Relaxed structures from a DFT study of a regular O atom near the interface of amorphous Al2O3 on ZnO(11-20)

They can include metastable forms and reference structures, such as a clean host or a free molecule. Learned potentials proposed many of the starting structures, and made any amorphous part.

A reaction's end (Al50HO139Zn64, charge +1), relaxed in r2SCAN:
254
Lattice="11.2082 0 0 0 10.4233 0 0 0 24.4161" pbc="T T T"
O 3.93 7.174 0.494
O 9.53 1.786 0.571
Zn 3.816 5.177 0.603
O 7.515 10.146 0.644
Zn 9.53 10.205 0.609
Zn 7.453 2.248 0.689
O 1.85 4.653 0.735
Zn 1.835 2.645 0.788
O 7.716 4.269 0.771
O 9.447 7.309 0.84
Zn 1.992 7.958 0.782
Zn 7.615 7.969 0.825
O 1.964 9.857 0.801
Zn 3.716 0.098 0.942
O 3.76 2.113 0.854
Zn 9.334 5.306 0.958
Zn 6.68 5.108 2.204
Zn 10.315 2.548 2.277
O 4.752 4.646 2.256
O 6.69 7.119 2.309
Zn 4.816 7.741 2.253
O 4.803 9.732 2.34
O 10.352 9.792 2.338
O 0.993 1.983 2.374
O 6.591 1.955 2.417
O 10.418 4.535 2.367
O 1.12 7.195 2.417
Zn 10.479 7.835 2.446
Zn 1.013 10.414 2.367
Zn 6.638 10.413 2.423
Zn 4.781 2.686 2.458
Zn 1.043 5.244 2.478
O 9.452 1.944 3.929
O 7.585 4.57 3.904
O 3.903 7.178 3.901
O 7.606 9.708 3.944
O 3.841 1.934 3.982
Zn 1.974 2.563 3.998
Zn 7.599 2.602 3.978
O 2.027 4.542 3.991
Zn 9.462 5.149 4.011
Zn 3.881 5.208 3.954
O 9.492 7.128 3.984
Zn 7.613 7.722 3.965
Zn 2.041 7.822 4.034
O 1.987 9.79 3.981
Zn 3.861 10.375 3.98
Zn 9.455 10.387 3.988
O 4.815 4.529 5.54
O 1.069 1.928 5.61
O 6.684 1.912 5.572
Zn 4.82 2.549 5.588
Zn 10.412 2.54 5.566
O 10.431 4.517 5.583
Zn 1.085 5.158 5.627
Zn 6.681 5.158 5.553
O 1.097 7.136 5.614
O 6.691 7.131 5.588
Zn 4.831 7.767 5.557
Zn 10.432 7.76 5.606
O 4.825 9.74 5.555
O 10.409 9.739 5.578
Zn 1.064 10.375 5.617
Zn 6.694 10.356 5.585
O 7.644 4.503 7.13
O 3.898 1.91 7.187
O 9.515 1.892 7.19
Zn 2.033 2.539 7.226
Zn 7.652 2.527 7.178
O 2.034 4.516 7.214
Zn 3.896 5.145 7.184
Zn 9.513 5.123 7.232
O 3.908 7.122 7.168
O 9.51 7.101 7.206
Zn 2.039 7.748 7.242
Zn 7.645 7.737 7.213
O 2.026 9.724 7.196
O 7.646 9.709 7.164
Zn 9.507 10.336 7.243
Zn 3.891 10.356 7.181
Zn 6.714 5.129 8.749
O 6.741 1.877 8.79
Zn 4.885 2.531 8.777
Zn 10.472 2.492 8.809
O 4.846 4.51 8.785
O 10.46 4.47 8.821
O 6.726 7.103 8.845
Zn 4.859 7.742 8.787
Zn 10.47 7.722 8.811
O 4.857 9.713 8.757
O 10.456 9.697 8.842
Zn 6.729 10.32 8.804
Zn 1.102 10.35 8.828
O 1.143 1.906 8.86
Zn 1.114 5.108 8.863
O 1.129 7.091 8.863
O 7.678 4.464 10.3
O 9.587 1.804 10.431
O 3.985 1.913 10.39
Zn 7.732 2.487 10.367
Zn 3.919 5.117 10.412
O 9.561 7.043 10.408
O 3.957 7.095 10.406
O 2.051 9.689 10.391
O 7.704 9.654 10.354
Zn 3.899 10.354 10.355
Zn 2.118 2.525 10.472
O 2.049 4.514 10.477
Zn 9.551 5.053 10.482
Zn 2.089 7.726 10.456
Zn 7.697 7.691 10.455
Zn 9.577 10.232 10.549
O 4.936 9.723 11.899
O 6.802 1.819 12.025
Zn 10.643 2.356 11.992
Zn 4.901 2.482 12.05
O 4.918 4.502 12.05
Zn 6.818 5.077 11.974
Zn 4.885 7.736 12.032
O 1.316 1.779 12.129
O 10.539 4.335 12.06
Zn 10.477 7.6 12.06
Zn 1.21 10.229 12.134
Zn 6.822 10.214 12.054
Zn 1.168 5.086 12.21
O 1.232 7.146 12.224
O 6.737 7.058 12.216
O 10.539 9.584 12.19
O 8.022 4.126 13.102
O 9.232 6.509 13.184
O 8.091 9.259 13.162
O 2.679 9.409 13.196
O 9.319 1.534 13.401
O 3.748 1.605 13.364
Al 7.77 2.444 13.405
O 2.491 4.172 13.366
O 3.777 6.779 13.381
Al 4.17 10.318 13.486
Al 9.67 4.824 13.623
Al 4.032 5.022 13.555
Al 7.862 7.562 13.557
Al 2.311 7.753 13.567
Al 2.193 2.4 13.723
Al 9.609 9.948 13.881
O 0.591 2.882 14.348
O 0.224 5.548 14.328
O 5.558 9.982 14.434
O 11.119 0.275 14.587
O 6.808 2.013 14.808
Al 10.41 1.958 14.828
O 4.935 4.229 14.831
O 9.96 8.353 14.812
O 9.527 3.719 15.059
Al 11.157 7.078 15.123
O 1.381 8.123 15.076
Al 1.297 4.356 15.282
O 7.534 7.357 15.314
Al 6.805 0.278 15.359
O 8.569 10.396 15.5
O 2.453 0.373 15.724
O 2.748 5.568 15.687
Al 1.011 9.868 15.685
O 2.529 3.005 15.776
Al 6.174 3.247 15.924
Al 3.798 4.176 16.234
O 6.875 4.893 16.232
O 4.981 7.741 16.309
Al 8.992 7.841 16.251
Al 6.32 6.566 16.402
O 10.144 1.846 16.596
O 10.312 6.68 16.622
Al 3.178 1.538 16.843
Al 9.977 3.604 16.759
O 4.673 2.713 16.922
O 0.372 4.391 16.862
O 6.349 0.095 17.048
Al 3.452 6.772 16.952
Al 9.456 0.217 17.072
O 11.107 9.776 17.188
O 7.283 2.788 17.345
O 4.546 5.397 17.455
Al 5.033 9.161 17.602
O 1.751 6.851 17.713
O 8.72 8.83 17.668
O 3.964 0.115 17.86
Al 7.429 4.616 17.891
Al 0.207 5.945 17.946
O 7.204 6.621 17.992
O 9.197 4.463 18.127
Al 7.017 1.296 18.201
O 2.16 1.647 18.431
O 3.895 7.929 18.397
O 8.672 0.784 18.613
Al 11.139 9.104 18.835
O 2.781 4.198 18.893
Al 7.589 8.133 18.851
Al 4.506 4.537 19.024
Al 1.331 3.091 19.102
O 10.733 7.379 19.088
Al 2.374 7.697 19.129
O 6.149 9.147 19.14
Al 2.848 0.194 19.187
O 6.268 4.228 19.222
O 1.657 9.295 19.304
O 10.87 2.428 19.37
O 0.399 4.799 19.387
Al 9.986 4.002 19.704
O 6.299 1.527 19.911
Al 9.674 1.307 20.066
O 10.4 10 20.179
O 8.663 2.853 20.34
Al 5.724 10.307 20.428
Al 6.974 3.186 20.484
O 2.184 6.693 20.482
O 8.169 7.797 20.487
Al 9.836 7.065 20.573
Al 2.326 4.854 20.666
O 3.923 10.359 20.662
O 4.201 4.778 20.784
O 9.503 5.336 20.832
O 1.753 3.093 20.892
O 6.91 4.458 21.786
O 11.025 7.715 21.76
O 6.626 9.706 21.84
Al 10.864 9.958 21.946
O 1.367 0.206 22.034
O 10.067 1.195 21.978
Al 5.294 5.13 22.095
O 5.463 6.894 22.146
Al 1.604 7.155 22.123
Al 7.094 7.858 22.091
Al 1.652 2.005 22.211
Al 3.133 10.156 22.33
Al 8.653 5.087 22.358
O 1.815 5.33 22.367
O 2.93 8.318 22.528
O 3.306 1.62 22.73
O 8.444 6.847 22.79
O 8.823 3.43 23.068
Al 10.107 2.258 23.372
Al 4.565 7.959 23.401
O 10.13 9.269 23.444
O 0.638 2.72 23.521
O 4.655 4.208 23.499
Al 10.211 7.417 23.546
O 10.288 5.391 23.58
O 4.499 9.842 23.584
Al 6.331 10.188 23.616
O 6.123 1.592 23.698
Al 4.557 2.436 23.689
Al 0.839 5.195 23.784
O 6.394 8.303 23.815
H 8.348 3.707 23.93
O 0.861 7.064 23.909

A reaction's end (Al50HO139Zn64, charge +1), relaxed in r2SCAN:
254
Lattice="11.2082 0 0 0 10.4233 0 0 0 24.4161" pbc="T T T"
Zn 7.51 2.585 0.443
O 7.645 4.546 0.548
O 3.94 7.18 0.511
O 9.551 1.851 0.579
Zn 3.822 5.182 0.613
O 7.551 10.104 0.605
Zn 9.53 10.254 0.623
O 3.797 2.1 0.842
Zn 1.887 2.645 0.808
O 1.854 4.655 0.754
Zn 2.002 7.951 0.784
Zn 7.635 7.992 0.824
O 1.988 9.85 0.8
Zn 3.74 0.09 0.937
O 9.471 7.322 0.86
Zn 9.33 5.31 1.008
Zn 6.689 5.181 2.14
O 6.703 2.082 2.246
Zn 6.705 0.118 2.343
Zn 10.349 2.558 2.292
O 4.771 4.666 2.252
O 6.699 7.178 2.316
Zn 4.839 7.8 2.258
O 4.868 9.792 2.333
O 10.376 9.828 2.34
Zn 1.042 0.004 2.365
O 1.026 1.995 2.387
Zn 4.856 2.702 2.42
O 10.422 4.547 2.394
O 1.129 7.211 2.426
Zn 1.049 5.259 2.494
Zn 10.493 7.868 2.455
O 7.593 4.612 3.849
O 3.895 1.967 3.948
O 9.471 1.974 3.937
Zn 7.618 2.64 3.904
Zn 3.904 5.235 3.941
O 3.92 7.209 3.895
O 7.615 9.779 3.899
Zn 2.021 2.583 3.998
O 2.05 4.563 3.998
Zn 9.463 5.191 4.027
O 9.498 7.169 3.993
Zn 2.059 7.845 4.037
Zn 7.622 7.791 3.954
O 2.025 9.815 3.98
Zn 3.901 10.405 3.966
Zn 9.473 10.419 3.99
O 6.712 1.951 5.516
O 4.834 4.561 5.534
Zn 6.702 5.188 5.515
O 1.095 1.952 5.603
Zn 4.844 2.582 5.572
Zn 10.434 2.567 5.566
O 10.444 4.545 5.588
Zn 1.101 5.179 5.628
O 1.11 7.158 5.615
O 6.71 7.162 5.574
Zn 4.847 7.792 5.554
Zn 10.446 7.785 5.612
O 4.847 9.766 5.551
O 10.43 9.764 5.577
Zn 1.087 10.398 5.61
Zn 6.713 10.392 5.554
Zn 7.662 2.546 7.144
O 7.65 4.525 7.108
O 7.656 9.734 7.143
O 3.917 1.93 7.169
O 9.527 1.913 7.186
Zn 2.05 2.556 7.225
O 2.048 4.533 7.217
Zn 9.52 5.142 7.235
Zn 3.911 5.164 7.177
O 3.92 7.141 7.164
O 9.518 7.121 7.209
Zn 2.05 7.766 7.245
Zn 7.653 7.759 7.203
O 2.041 9.743 7.195
Zn 3.907 10.375 7.172
Zn 9.519 10.357 7.238
Zn 6.725 5.138 8.735
O 6.753 1.892 8.765
Zn 4.893 2.542 8.769
Zn 10.476 2.502 8.809
O 4.855 4.521 8.782
O 10.465 4.481 8.826
O 6.734 7.113 8.835
Zn 10.475 7.733 8.816
Zn 4.866 7.752 8.787
O 4.867 9.725 8.752
O 10.46 9.709 8.841
Zn 6.74 10.333 8.788
Zn 1.109 10.36 8.824
O 1.149 1.916 8.854
Zn 1.119 5.119 8.86
O 1.135 7.102 8.862
O 7.681 4.468 10.295
O 7.704 9.659 10.346
Zn 3.901 10.357 10.346
O 9.587 1.808 10.43
O 3.986 1.917 10.381
Zn 7.73 2.489 10.356
Zn 3.922 5.119 10.407
O 9.563 7.049 10.412
O 3.958 7.099 10.405
Zn 7.698 7.694 10.448
O 2.051 9.692 10.391
Zn 2.118 2.529 10.47
O 2.05 4.518 10.477
Zn 9.554 5.056 10.488
Zn 2.09 7.727 10.461
Zn 9.579 10.235 10.548
O 4.93 9.721 11.896
O 6.798 1.816 12.019
Zn 10.633 2.354 11.998
Zn 4.895 2.475 12.047
O 4.92 4.496 12.047
Zn 6.822 5.071 11.971
Zn 4.88 7.731 12.035
Zn 6.819 10.208 12.046
O 1.306 1.776 12.125
O 10.534 4.332 12.072
Zn 10.472 7.595 12.07
Zn 1.206 10.223 12.132
Zn 1.163 5.08 12.21
O 1.227 7.138 12.232
O 6.733 7.054 12.212
O 10.535 9.581 12.196
O 8.017 4.117 13.112
O 9.223 6.498 13.188
O 8.085 9.253 13.163
O 2.67 9.4 13.201
O 9.311 1.526 13.412
O 3.736 1.598 13.364
Al 7.76 2.434 13.406
O 2.488 4.16 13.356
O 3.771 6.768 13.385
Al 4.027 5.009 13.547
Al 4.162 10.312 13.481
Al 9.664 4.814 13.64
Al 7.855 7.553 13.554
Al 2.305 7.744 13.575
Al 2.178 2.398 13.71
Al 9.603 9.938 13.885
O 0.58 2.872 14.355
O 0.206 5.531 14.352
O 5.546 9.967 14.431
O 11.105 0.265 14.603
Al 10.398 1.95 14.843
O 6.798 2 14.81
O 4.915 4.217 14.834
O 9.957 8.338 14.817
O 9.515 3.707 15.084
Al 11.153 7.064 15.145
O 1.377 8.109 15.089
Al 1.266 4.337 15.317
O 7.523 7.348 15.313
Al 6.793 0.262 15.356
O 8.555 10.372 15.509
O 2.435 0.36 15.74
O 2.716 5.553 15.7
Al 0.998 9.853 15.697
O 2.502 2.997 15.8
Al 6.156 3.232 15.926
Al 3.778 4.162 16.236
O 6.854 4.879 16.233
O 4.961 7.722 16.31
Al 8.98 7.832 16.252
Al 6.306 6.557 16.394
O 10.128 1.824 16.612
O 10.294 6.667 16.639
Al 9.941 3.579 16.793
Al 3.156 1.526 16.857
O 4.656 2.697 16.922
O 0.338 4.366 16.898
O 6.329 0.079 17.043
Al 3.423 6.755 16.957
Al 9.443 0.192 17.08
O 11.088 9.741 17.197
O 7.266 2.777 17.353
O 4.515 5.38 17.463
Al 5.013 9.144 17.602
O 1.718 6.828 17.734
O 8.708 8.808 17.68
O 3.944 0.099 17.869
Al 7.401 4.617 17.897
Al 0.173 5.923 17.98
O 7.185 6.598 17.989
Al 6.996 1.275 18.194
O 9.161 4.431 18.18
O 3.871 7.912 18.394
O 2.131 1.626 18.45
O 8.652 0.766 18.618
Al 11.106 9.042 18.838
O 2.748 4.186 18.911
Al 7.577 8.101 18.859
Al 4.471 4.531 19.033
Al 1.301 3.074 19.12
O 10.682 7.325 19.13
Al 2.36 7.672 19.143
O 6.137 9.12 19.13
Al 2.821 0.161 19.193
O 6.237 4.225 19.222
O 1.627 9.261 19.307
O 10.828 2.421 19.402
O 0.366 4.782 19.426
Al 9.957 3.994 19.764
O 6.253 1.506 19.889
Al 9.677 1.244 20.067
O 10.385 9.957 20.178
O 8.603 2.771 20.401
Al 5.713 10.276 20.421
Al 6.895 3.162 20.471
O 2.178 6.671 20.499
O 8.142 7.751 20.495
Al 9.796 7.001 20.639
Al 2.308 4.83 20.689
O 3.915 10.309 20.652
O 4.187 4.752 20.799
O 1.737 3.068 20.904
O 9.458 5.274 20.94
O 6.887 4.37 21.826
O 11.023 7.718 21.777
O 6.638 9.692 21.824
H 8.74 2.913 21.914
Al 10.895 9.906 21.943
O 1.398 0.164 22.018
O 10.124 1.146 21.981
Al 5.292 5.098 22.111
Al 1.602 7.135 22.14
Al 7.101 7.833 22.1
Al 1.69 1.961 22.207
O 5.477 6.859 22.152
Al 3.156 10.12 22.33
O 1.789 5.311 22.382
O 2.94 8.286 22.548
Al 8.659 5.049 22.572
O 3.346 1.587 22.703
O 8.948 3.277 22.829
O 8.496 6.87 22.809
Al 10.214 2.2 23.399
Al 4.587 7.94 23.412
O 0.72 2.654 23.548
O 4.628 4.193 23.508
O 10.172 9.288 23.477
O 6.162 1.606 23.646
O 10.274 5.299 23.639
Al 10.213 7.451 23.581
O 4.523 9.83 23.578
Al 6.36 10.189 23.6
Al 4.577 2.417 23.672
Al 0.831 5.185 23.812
O 6.403 8.286 23.802
O 0.842 7.044 23.924

A reaction's end (Al50HO139Zn64, charge +1), relaxed in r2SCAN:
254
Lattice="11.2082 0 0 0 10.4233 0 0 0 24.4161" pbc="T T T"
H 6.95 4.909 0.095
Zn 7.594 2.466 0.329
O 3.935 7.185 0.511
O 9.633 1.753 0.59
Zn 3.805 5.194 0.622
O 7.558 10.1 0.576
Zn 9.568 10.2 0.577
O 3.799 2.115 0.845
Zn 1.88 2.642 0.803
O 1.866 4.637 0.756
O 9.455 7.29 0.821
Zn 1.974 7.937 0.765
Zn 7.634 7.993 0.819
O 1.985 9.839 0.802
Zn 3.729 0.102 0.925
O 7.469 4.607 0.853
Zn 9.339 5.283 0.881
O 6.749 2.098 2.186
Zn 6.72 0.127 2.315
Zn 10.351 2.524 2.275
O 10.353 4.529 2.332
O 4.71 4.667 2.293
Zn 4.802 7.846 2.251
O 4.869 9.828 2.326
O 10.372 9.789 2.33
O 1.034 1.98 2.38
Zn 4.891 2.698 2.402
O 1.111 7.193 2.424
O 6.679 7.251 2.354
Zn 10.472 7.833 2.426
Zn 1.03 10.41 2.361
Zn 1.003 5.244 2.461
Zn 6.546 5.3 2.483
O 3.91 1.984 3.936
O 9.482 1.971 3.933
Zn 7.623 2.614 3.887
O 7.594 4.593 3.949
O 3.907 7.217 3.892
O 7.614 9.816 3.897
Zn 2.026 2.577 3.988
O 1.989 4.558 3.987
Zn 3.827 5.243 3.973
Zn 9.469 5.186 4.009
O 9.484 7.162 3.986
Zn 2.038 7.847 4.026
Zn 7.63 7.841 3.991
O 2.025 9.817 3.977
Zn 3.897 10.421 3.964
Zn 9.486 10.416 3.973
O 6.71 1.963 5.511
O 4.813 4.576 5.538
O 4.843 9.774 5.546
O 1.1 1.951 5.597
Zn 4.842 2.594 5.57
Zn 10.439 2.564 5.564
O 10.429 4.543 5.58
Zn 1.082 5.181 5.634
Zn 6.683 5.197 5.596
O 1.104 7.159 5.614
O 6.701 7.172 5.584
Zn 4.835 7.8 5.552
Zn 10.441 7.783 5.604
O 10.429 9.761 5.569
Zn 1.087 10.397 5.608
Zn 6.706 10.406 5.559
Zn 7.665 2.542 7.146
O 7.65 4.52 7.147
O 7.654 9.74 7.141
O 3.92 1.935 7.165
O 9.53 1.912 7.181
Zn 2.049 2.556 7.223
O 2.038 4.533 7.215
Zn 9.518 5.143 7.236
Zn 3.897 5.17 7.192
O 3.915 7.146 7.165
O 9.514 7.122 7.204
Zn 2.045 7.769 7.244
Zn 7.651 7.767 7.217
O 2.04 9.745 7.193
Zn 3.905 10.379 7.172
Zn 9.521 10.356 7.233
O 4.867 9.727 8.75
O 6.755 1.891 8.766
Zn 4.895 2.541 8.77
Zn 10.479 2.501 8.809
O 4.849 4.521 8.786
O 10.464 4.479 8.822
Zn 6.717 5.141 8.764
O 6.731 7.117 8.842
Zn 10.473 7.732 8.813
Zn 4.862 7.756 8.789
O 10.461 9.707 8.836
Zn 6.74 10.333 8.793
Zn 1.109 10.36 8.825
O 1.152 1.917 8.853
Zn 1.117 5.117 8.865
O 1.133 7.101 8.86
O 7.681 4.463 10.306
O 7.707 9.657 10.346
O 9.592 1.805 10.428
O 3.991 1.915 10.38
Zn 7.735 2.484 10.359
Zn 3.92 5.118 10.416
O 9.562 7.045 10.406
O 3.958 7.097 10.404
O 2.054 9.691 10.388
Zn 3.903 10.356 10.35
Zn 2.122 2.524 10.474
O 2.05 4.514 10.477
Zn 9.553 5.053 10.486
Zn 2.09 7.727 10.46
Zn 7.699 7.693 10.46
Zn 9.582 10.232 10.549
O 4.936 9.715 11.893
O 6.804 1.809 12.018
Zn 10.645 2.347 11.997
Zn 4.902 2.471 12.048
Zn 6.82 5.067 11.981
Zn 4.882 7.727 12.037
O 1.319 1.769 12.127
O 10.537 4.325 12.063
O 4.919 4.493 12.05
Zn 10.474 7.59 12.065
Zn 1.21 10.219 12.136
Zn 6.823 10.203 12.052
Zn 1.165 5.076 12.212
O 6.735 7.049 12.216
O 1.23 7.136 12.225
O 10.539 9.574 12.192
O 8.02 4.109 13.107
O 9.226 6.491 13.182
O 8.089 9.242 13.162
O 2.678 9.393 13.194
O 9.316 1.514 13.403
O 3.748 1.59 13.361
Al 7.767 2.426 13.406
O 2.489 4.159 13.362
O 3.773 6.764 13.383
Al 4.169 10.304 13.482
Al 9.667 4.807 13.628
Al 4.03 5.007 13.555
Al 7.858 7.545 13.562
Al 2.307 7.74 13.571
Al 2.194 2.389 13.728
Al 9.606 9.928 13.886
O 0.585 2.864 14.344
O 0.217 5.529 14.334
O 5.555 9.958 14.431
O 11.113 0.253 14.598
Al 10.407 1.938 14.831
O 6.801 1.988 14.805
O 4.928 4.208 14.832
O 9.953 8.329 14.817
O 9.524 3.698 15.063
Al 11.154 7.058 15.133
O 1.376 8.105 15.081
Al 1.286 4.334 15.289
O 7.526 7.33 15.319
Al 6.8 0.253 15.361
O 8.563 10.368 15.506
O 2.448 0.346 15.73
O 2.735 5.545 15.694
Al 1.004 9.846 15.7
O 2.526 2.978 15.763
Al 6.168 3.22 15.927
Al 3.788 4.154 16.232
O 6.87 4.861 16.236
O 4.975 7.713 16.316
Al 8.983 7.814 16.258
Al 6.311 6.535 16.41
O 10.138 1.82 16.597
O 10.304 6.653 16.627
Al 3.173 1.511 16.847
Al 9.966 3.577 16.765
O 4.662 2.696 16.931
O 0.364 4.36 16.871
O 6.34 0.066 17.048
Al 3.44 6.748 16.961
Al 9.454 0.191 17.076
O 11.098 9.745 17.205
O 7.278 2.752 17.343
O 4.543 5.375 17.454
Al 5.027 9.132 17.605
O 1.734 6.826 17.72
O 8.711 8.794 17.681
O 3.959 0.089 17.867
Al 7.419 4.584 17.899
Al 0.192 5.918 17.957
O 7.196 6.581 17.999
O 9.187 4.433 18.134
Al 7.015 1.26 18.203
O 2.146 1.615 18.424
O 3.876 7.909 18.397
O 8.67 0.748 18.615
O 2.763 4.169 18.865
Al 7.586 8.087 18.866
Al 11.111 9.067 18.859
Al 4.494 4.482 19.006
Al 1.315 3.062 19.084
O 10.706 7.34 19.105
Al 2.359 7.673 19.137
O 6.143 9.104 19.137
Al 2.835 0.164 19.188
O 6.255 4.182 19.221
O 1.636 9.269 19.318
O 10.856 2.398 19.358
O 0.383 4.772 19.397
Al 9.969 3.961 19.712
O 6.285 1.48 19.904
Al 9.666 1.283 20.071
O 10.39 9.979 20.212
O 8.643 2.804 20.34
Al 5.716 10.261 20.427
Al 6.953 3.133 20.488
O 2.18 6.662 20.485
O 8.162 7.731 20.503
Al 2.311 4.824 20.645
Al 9.819 6.974 20.594
O 3.912 10.332 20.664
O 4.181 4.721 20.766
O 1.744 3.063 20.869
O 9.473 5.25 20.866
O 6.87 4.389 21.791
O 11.014 7.584 21.774
O 6.629 9.652 21.825
O 10.105 1.227 21.996
Al 10.865 9.998 21.969
O 1.368 0.211 22.058
Al 5.268 5.099 22.065
O 5.44 6.855 22.14
Al 1.603 7.101 22.139
Al 7.09 7.785 22.103
Al 1.645 2.016 22.215
Al 3.127 10.142 22.333
Al 8.64 4.942 22.413
O 1.858 5.281 22.367
O 2.915 8.298 22.534
O 3.299 1.626 22.731
O 8.404 6.734 22.82
O 8.733 3.377 23.232
Al 10.097 2.328 23.381
Al 4.557 7.943 23.397
O 10.155 9.224 23.421
O 0.654 2.826 23.507
O 4.703 4.214 23.533
Al 10.233 7.357 23.528
O 6.128 1.576 23.622
O 10.308 5.331 23.566
O 4.503 9.831 23.569
Al 6.344 10.164 23.585
Al 4.571 2.425 23.671
Al 0.854 5.072 23.758
O 6.379 8.262 23.81
O 0.875 6.99 23.917
